Relaxed surfaces of ScVGe (P4/nmm)

Miller indices refer to the conventional cell with roughly a = 3.8 Å, c = 7.2 Å. A slab's termination, or an adsorbate's site, needn't be the most stable one. Unless it was free, the lattice is the bulk crystal's, which may come from another functional.

A (001) slab (4 Ge, 4 Sc and 4 V atoms, net moment 1.6 μB), relaxed in r2SCAN:
12
Lattice="3.7525 0 0 0 3.7525 0 0 0 27.2219" pbc="T T F"
Sc 0.938 0.938 7.598
Ge 2.814 2.814 8.17
V 2.814 0.938 9.975
V 0.938 2.814 9.975
Ge 0.938 0.938 11.772
Sc 2.814 2.814 12.55
Sc 0.938 0.938 14.672
Ge 2.814 2.814 15.45
V 2.814 0.938 17.247
V 0.938 2.814 17.247
Ge 0.938 0.938 19.052
Sc 2.814 2.814 19.624
